Relaxed crystal structures

CuSi (Immm), relaxed in r2SCAN:
{"group": "Immm", "cell": {"a": 2.51, "b": 3.641, "c": 12.072}, "sites": [["Cu", "4i", 0, 0, 0.1815], ["Si", "4i", 0, 0, 0.4007]]}

LaAu3Si2 (C2/m), relaxed in r2SCAN:
{"group": "C2/m", "cell": {"a": 15.885, "b": 4.333, "c": 7.579, "beta": 114.72}, "sites": [["La", "4i", 0.1519, 0, 0.0738], ["Au", "4i", 0.041, 0, 0.3576], ["Au", "4i", 0.3171, 0, 0.5921], ["Au", "4i", 0.3831, 0, 0.2754], ["Si", "4i", 0.1856, 0, 0.6826], ["Si", "4i", 0.4864, 0, 0.8352]]}

Tb2NiSi2 (C2/m), relaxed in r2SCAN:
{"group": "C2/m", "cell": {"a": 10.254, "b": 4.179, "c": 10.089, "beta": 118.34}, "sites": [["Tb", "4i", 0.0077, 0, 0.3313], ["Tb", "4i", 0.1906, 0, 0.1105], ["Ni", "4i", 0.2753, 0, 0.6496], ["Si", "4i", 0.3453, 0, 0.4386], ["Si", "4i", 0.492, 0, 0.1185]]}

Tb2NiSi3 (P6/mmm), relaxed in r2SCAN:
{"group": "P6/mmm", "cell": {"a": 7.918, "c": 4.085}, "sites": [["Tb", "1a", 0, 0, 0], ["Tb", "3f", 0.5, 0, 0], ["Ni", "2d", "1/3", "2/3", 0.5], ["Si", "6m", 0.1714, 0.3428, 0.5]]}

Y2CoRu3Si4 (P-4m2), relaxed in r2SCAN:
{"group": "P-4m2", "cell": {"a": 4.081, "c": 9.644}, "sites": [["Y", "2g", 0, 0.5, 0.248], ["Co", "1a", 0, 0, 0], ["Ru", "1b", 0.5, 0.5, 0], ["Ru", "1c", 0.5, 0.5, 0.5], ["Ru", "1d", 0, 0, 0.5], ["Si", "2g", 0, 0.5, 0.6209], ["Si", "2g", 0, 0.5, 0.8821]]}

LaAu3Si2 (P6/mmm), relaxed in r2SCAN:
{"group": "P6/mmm", "cell": {"a": 5.917, "c": 3.874}, "sites": [["La", "1a", 0, 0, 0], ["Au", "3g", 0.5, 0, 0.5], ["Si", "2c", "1/3", "2/3", 0]]}
